Relaxed structures from a DFT study of SiH2(NMe2)2 adsorbed on Si(100)-(2×1), with one OH and one H on each dimer, and every OH on the same side of the row

They can include metastable forms and reference structures, such as a clean host or a free molecule. Learned potentials proposed many of the starting structures, and made any amorphous part.

A slab (C4H38N2O4Si57), relaxed in r2SCAN+rVV10 with the first 32 atoms held:
105
Lattice="10.8715 0 0 0 10.8715 0 0 0 32" pbc="T T F"
H 0.806 0.806 5.006
H 6.239 0.804 5
H 1.912 1.912 5.006
H 7.35 1.914 5
H 3.524 3.524 5.006
H 8.957 3.522 5
H 4.63 4.63 5.006
H 10.068 4.632 5
H 0.804 6.239 5
H 6.242 6.242 5.006
H 7.348 7.348 5.006
H 1.914 7.35 5
H 3.522 8.957 5
H 8.959 8.959 5.006
H 4.632 10.068 5
H 10.066 10.066 5.006
Si 0 0 5.928
Si 5.436 0 5.928
Si 2.718 2.718 5.928
Si 8.154 2.718 5.928
Si 0 5.436 5.928
Si 5.436 5.436 5.928
Si 2.718 8.154 5.928
Si 8.154 8.154 5.928
Si 4.077 1.359 7.287
Si 9.513 1.359 7.287
Si 1.359 4.077 7.287
Si 6.795 4.077 7.287
Si 4.077 6.795 7.287
Si 9.513 6.795 7.287
Si 1.359 9.513 7.287
Si 6.795 9.513 7.287
Si 8.129 0.02 8.643
Si 5.449 2.691 8.644
Si 10.853 2.743 8.643
Si 8.183 5.422 8.645
Si 2.691 5.457 8.644
Si 0.014 8.125 8.644
Si 5.415 8.179 8.642
Si 2.747 10.857 8.644
Si 1.373 1.375 9.923
Si 4.058 4.064 9.924
Si 6.808 6.812 9.921
Si 9.498 9.498 9.922
Si 6.787 1.353 10.077
Si 9.527 4.089 10.078
Si 1.347 6.786 10.082
Si 4.084 9.518 10.079
Si 5.459 5.413 11.193
Si 0.031 10.841 11.194
Si 2.703 2.731 11.292
Si 8.139 8.168 11.288
Si 8.166 2.715 11.441
Si 0.008 5.43 11.516
Si 2.716 8.149 11.451
Si 5.442 10.864 11.498
Si 9.606 1.266 12.627
Si 4.163 6.708 12.638
Si 4.008 1.419 12.74
Si 6.747 4.142 12.689
Si 1.298 9.572 12.712
Si 1.425 4.019 12.831
Si 9.441 6.868 12.753
Si 6.854 9.46 12.811
Si 2.208 0.49 13.941
Si 4.97 3.216 13.909
Si 7.615 5.946 13.924
Si 10.37 8.68 13.938
Si 0.451 2.163 13.957
Si 3.301 4.966 13.958
Si 5.881 7.629 13.951
Si 8.688 10.425 13.955
H 2.564 0.089 15.337
H 5.394 2.875 15.304
H 7.918 5.558 15.335
H 10.766 8.345 15.34
H 10.292 5.221 15.406
O 8.368 0.125 15.48
O 10.65 2.342 15.464
O 3.132 5.585 15.491
O 5.329 7.944 15.484
H 8.972 0.834 15.744
H 4.61 7.353 15.748
H 0.025 3.071 16.088
H 0.884 5.889 16.137
H 2.9 4.96 16.228
C 10.75 5.529 16.352
H 3.567 2.458 16.526
H 10.156 6.359 16.753
H 1.852 2.214 16.875
H 8.835 3.745 16.852
C 2.796 2.567 17.292
N 10.784 4.396 17.286
H 4.754 4.34 17.615
N 2.688 3.971 17.707
C 9.433 4.025 17.722
H 3.066 1.916 18.134
H 8.925 4.856 18.228
C 3.932 4.438 18.329
H 9.476 3.172 18.398
Si 1.187 4.413 18.462
H 3.843 5.488 18.606
H 1.42 5.76 19.045
H 4.189 3.856 19.224
H 0.779 3.441 19.512

A slab (C4H38N2O4Si57), relaxed in r2SCAN+rVV10 with the first 32 atoms held:
105
Lattice="10.8715 0 0 0 10.8715 0 0 0 32" pbc="T T F"
H 0.806 0.806 5.006
H 6.239 0.804 5
H 1.912 1.912 5.006
H 7.35 1.914 5
H 3.524 3.524 5.006
H 8.957 3.522 5
H 4.63 4.63 5.006
H 10.068 4.632 5
H 0.804 6.239 5
H 6.242 6.242 5.006
H 7.348 7.348 5.006
H 1.914 7.35 5
H 3.522 8.957 5
H 8.959 8.959 5.006
H 4.632 10.068 5
H 10.066 10.066 5.006
Si 0 0 5.928
Si 5.436 0 5.928
Si 2.718 2.718 5.928
Si 8.154 2.718 5.928
Si 0 5.436 5.928
Si 5.436 5.436 5.928
Si 2.718 8.154 5.928
Si 8.154 8.154 5.928
Si 4.077 1.359 7.287
Si 9.513 1.359 7.287
Si 1.359 4.077 7.287
Si 6.795 4.077 7.287
Si 4.077 6.795 7.287
Si 9.513 6.795 7.287
Si 1.359 9.513 7.287
Si 6.795 9.513 7.287
Si 8.129 0.022 8.641
Si 5.446 2.704 8.648
Si 10.852 2.742 8.643
Si 8.178 5.417 8.644
Si 2.693 5.457 8.647
Si 0.026 8.122 8.641
Si 5.415 8.177 8.642
Si 2.743 10.852 8.643
Si 1.369 1.369 9.92
Si 4.062 4.079 9.942
Si 6.795 6.798 9.922
Si 9.512 9.502 9.905
Si 6.788 1.364 10.07
Si 9.523 4.086 10.078
Si 1.356 6.786 10.089
Si 4.076 9.509 10.078
Si 5.439 5.44 11.243
Si 8.168 8.145 11.241
Si 0.021 10.846 11.203
Si 2.705 2.719 11.281
Si 5.437 0 11.469
Si 8.16 2.72 11.452
Si 0.011 5.422 11.507
Si 2.724 8.142 11.477
Si 9.597 1.272 12.651
Si 4.011 1.413 12.737
Si 6.739 4.146 12.709
Si 4.149 6.722 12.74
Si 9.446 6.86 12.742
Si 6.871 9.447 12.709
Si 1.294 9.574 12.71
Si 1.424 4.002 12.805
Si 2.209 0.487 13.938
Si 4.961 3.208 13.921
Si 7.622 5.954 13.929
Si 5.93 7.68 13.95
Si 10.366 8.673 13.928
Si 8.662 10.392 13.914
Si 0.456 2.167 13.965
Si 3.262 4.932 13.993
H 2.57 0.08 15.332
H 5.376 2.843 15.314
H 7.937 5.587 15.342
H 10.739 8.342 15.337
O 8.209 10.862 15.45
O 10.676 2.359 15.475
H 10.287 5.282 15.48
O 2.974 5.447 15.527
O 5.505 8.138 15.49
H 8.78 0.673 15.823
H 6.028 8.857 15.856
H 0.038 3.096 16.094
H 2.786 4.799 16.253
H 0.854 5.931 16.272
C 10.72 5.553 16.449
H 3.496 2.352 16.572
H 8.814 3.729 16.829
H 10.106 6.356 16.874
H 1.797 2.09 16.98
N 10.746 4.381 17.333
C 2.749 2.458 17.364
H 4.691 4.263 17.595
C 9.391 3.977 17.724
N 2.637 3.863 17.768
H 3.054 1.818 18.202
C 3.893 4.361 18.336
H 8.863 4.779 18.254
H 9.429 3.096 18.363
Si 1.141 4.327 18.516
H 3.798 5.416 18.589
H 1.405 5.649 19.139
H 4.189 3.802 19.234
H 0.693 3.336 19.53

A slab (C4H38N2O4Si57), relaxed in r2SCAN+rVV10 with the first 32 atoms held:
105
Lattice="10.8715 0 0 0 10.8715 0 0 0 32" pbc="T T F"
H 0.806 0.806 5.006
H 6.239 0.804 5
H 1.912 1.912 5.006
H 7.35 1.914 5
H 3.524 3.524 5.006
H 8.957 3.522 5
H 4.63 4.63 5.006
H 10.068 4.632 5
H 0.804 6.239 5
H 6.242 6.242 5.006
H 7.348 7.348 5.006
H 1.914 7.35 5
H 3.522 8.957 5
H 8.959 8.959 5.006
H 4.632 10.068 5
H 10.066 10.066 5.006
Si 0 0 5.928
Si 5.436 0 5.928
Si 2.718 2.718 5.928
Si 8.154 2.718 5.928
Si 0 5.436 5.928
Si 5.436 5.436 5.928
Si 2.718 8.154 5.928
Si 8.154 8.154 5.928
Si 4.077 1.359 7.287
Si 9.513 1.359 7.287
Si 1.359 4.077 7.287
Si 6.795 4.077 7.287
Si 4.077 6.795 7.287
Si 9.513 6.795 7.287
Si 1.359 9.513 7.287
Si 6.795 9.513 7.287
Si 8.134 0.022 8.642
Si 5.458 2.703 8.645
Si 10.85 2.742 8.642
Si 8.172 5.414 8.645
Si 2.695 5.46 8.645
Si 0.028 8.132 8.645
Si 5.412 8.174 8.642
Si 2.736 10.845 8.643
Si 1.354 1.356 9.919
Si 4.079 4.088 9.929
Si 6.784 6.789 9.926
Si 9.519 9.515 9.92
Si 6.801 1.365 10.072
Si 9.521 4.084 10.077
Si 1.364 6.795 10.088
Si 4.065 9.496 10.077
Si 2.731 2.702 11.228
Si 8.175 8.13 11.223
Si 5.426 5.444 11.272
Si 0.005 10.867 11.251
Si 5.436 10.861 11.441
Si 8.169 2.724 11.469
Si 0.01 5.435 11.488
Si 2.721 8.136 11.506
Si 9.584 1.297 12.735
Si 4.02 1.403 12.7
Si 1.442 3.985 12.714
Si 6.746 4.147 12.717
Si 9.449 6.862 12.742
Si 6.861 9.428 12.662
Si 1.288 9.575 12.737
Si 4.134 6.713 12.802
Si 2.237 0.49 13.93
Si 4.978 3.172 13.909
Si 7.645 5.944 13.945
Si 10.334 8.695 13.931
Si 8.608 10.372 13.907
Si 0.52 2.202 13.955
Si 3.244 4.84 13.967
Si 5.951 7.681 13.956
H 2.644 0.112 15.316
H 5.333 2.803 15.314
H 8 5.561 15.345
H 2.139 7.744 15.396
H 10.624 8.406 15.364
O 8.029 10.701 15.441
O 0.052 2.616 15.499
O 2.737 5 15.548
O 5.546 8.2 15.485
H 0.33 6.052 15.644
H 6.098 8.915 15.82
H 0.607 3.282 15.922
H 8.566 0.419 15.979
H 3.353 5.422 16.16
C 0.017 6.066 16.689
H 9.819 6.306 16.727
Si 2.214 7.791 16.885
H 1.258 0.242 17.134
H 0.138 5.05 17.094
H 3.495 7.124 17.286
N 0.785 7.027 17.444
H 0.252 9.684 17.431
H 3.8 10.821 17.409
N 2.307 9.334 17.616
C 1.158 10.207 17.745
H 4.369 9.231 17.945
C 3.552 9.947 18.028
C 0.418 7.061 18.845
H 1.025 10.523 18.788
H 10.232 7.33 18.963
H 3.493 10.287 19.071
H 0.567 6.085 19.328
H 1.018 7.801 19.375

A slab (H24O4Si56), relaxed in r2SCAN+rVV10 with the first 32 atoms held:
84
Lattice="10.8715 0 0 0 10.8715 0 0 0 28" pbc="T T F"
H 0.806 0.806 5.006
H 6.239 0.804 5
H 1.912 1.912 5.006
H 7.35 1.914 5
H 3.524 3.524 5.006
H 8.957 3.522 5
H 4.63 4.63 5.006
H 10.068 4.632 5
H 0.804 6.239 5
H 6.242 6.242 5.006
H 7.348 7.348 5.006
H 1.914 7.35 5
H 3.522 8.957 5
H 8.959 8.959 5.006
H 4.632 10.068 5
H 10.066 10.066 5.006
Si 0 0 5.928
Si 5.436 0 5.928
Si 2.718 2.718 5.928
Si 8.154 2.718 5.928
Si 0 5.436 5.928
Si 5.436 5.436 5.928
Si 2.718 8.154 5.928
Si 8.154 8.154 5.928
Si 4.077 1.359 7.287
Si 9.513 1.359 7.287
Si 1.359 4.077 7.287
Si 6.795 4.077 7.287
Si 4.077 6.795 7.287
Si 9.513 6.795 7.287
Si 1.359 9.513 7.287
Si 6.795 9.513 7.287
Si 8.13 0.022 8.644
Si 5.452 2.691 8.644
Si 10.85 2.743 8.644
Si 8.181 5.42 8.643
Si 2.694 5.457 8.644
Si 0.016 8.127 8.644
Si 5.415 8.178 8.644
Si 2.745 10.856 8.644
Si 1.368 1.37 9.923
Si 4.067 4.069 9.922
Si 6.805 6.806 9.922
Si 9.502 9.503 9.922
Si 6.79 1.354 10.079
Si 9.518 4.085 10.079
Si 1.351 6.787 10.079
Si 4.082 9.519 10.079
Si 5.464 5.41 11.209
Si 0.025 10.846 11.212
Si 2.71 2.727 11.273
Si 8.146 8.162 11.273
Si 8.157 2.718 11.458
Si 0.002 5.433 11.499
Si 2.719 8.149 11.455
Si 5.445 10.864 11.495
Si 4.172 6.717 12.65
Si 9.59 1.267 12.655
Si 4.014 1.427 12.733
Si 6.74 4.142 12.724
Si 9.441 6.866 12.742
Si 1.294 9.563 12.72
Si 1.419 4.013 12.793
Si 6.859 9.447 12.789
Si 2.223 0.485 13.928
Si 0.477 2.154 13.932
Si 4.943 3.222 13.937
Si 3.269 4.97 13.927
Si 7.644 5.939 13.948
Si 10.369 8.662 13.947
Si 5.905 7.629 13.96
Si 8.678 10.401 13.96
H 2.566 0.131 15.341
H 5.303 2.872 15.346
H 8.007 5.554 15.345
H 10.755 8.301 15.345
O 3.022 5.629 15.449
O 8.295 0.061 15.482
O 10.732 2.382 15.478
O 5.372 8.014 15.481
H 8.855 0.78 15.799
H 4.66 7.45 15.805
H 2.659 5.057 16.129
H 0.5 2.427 16.193
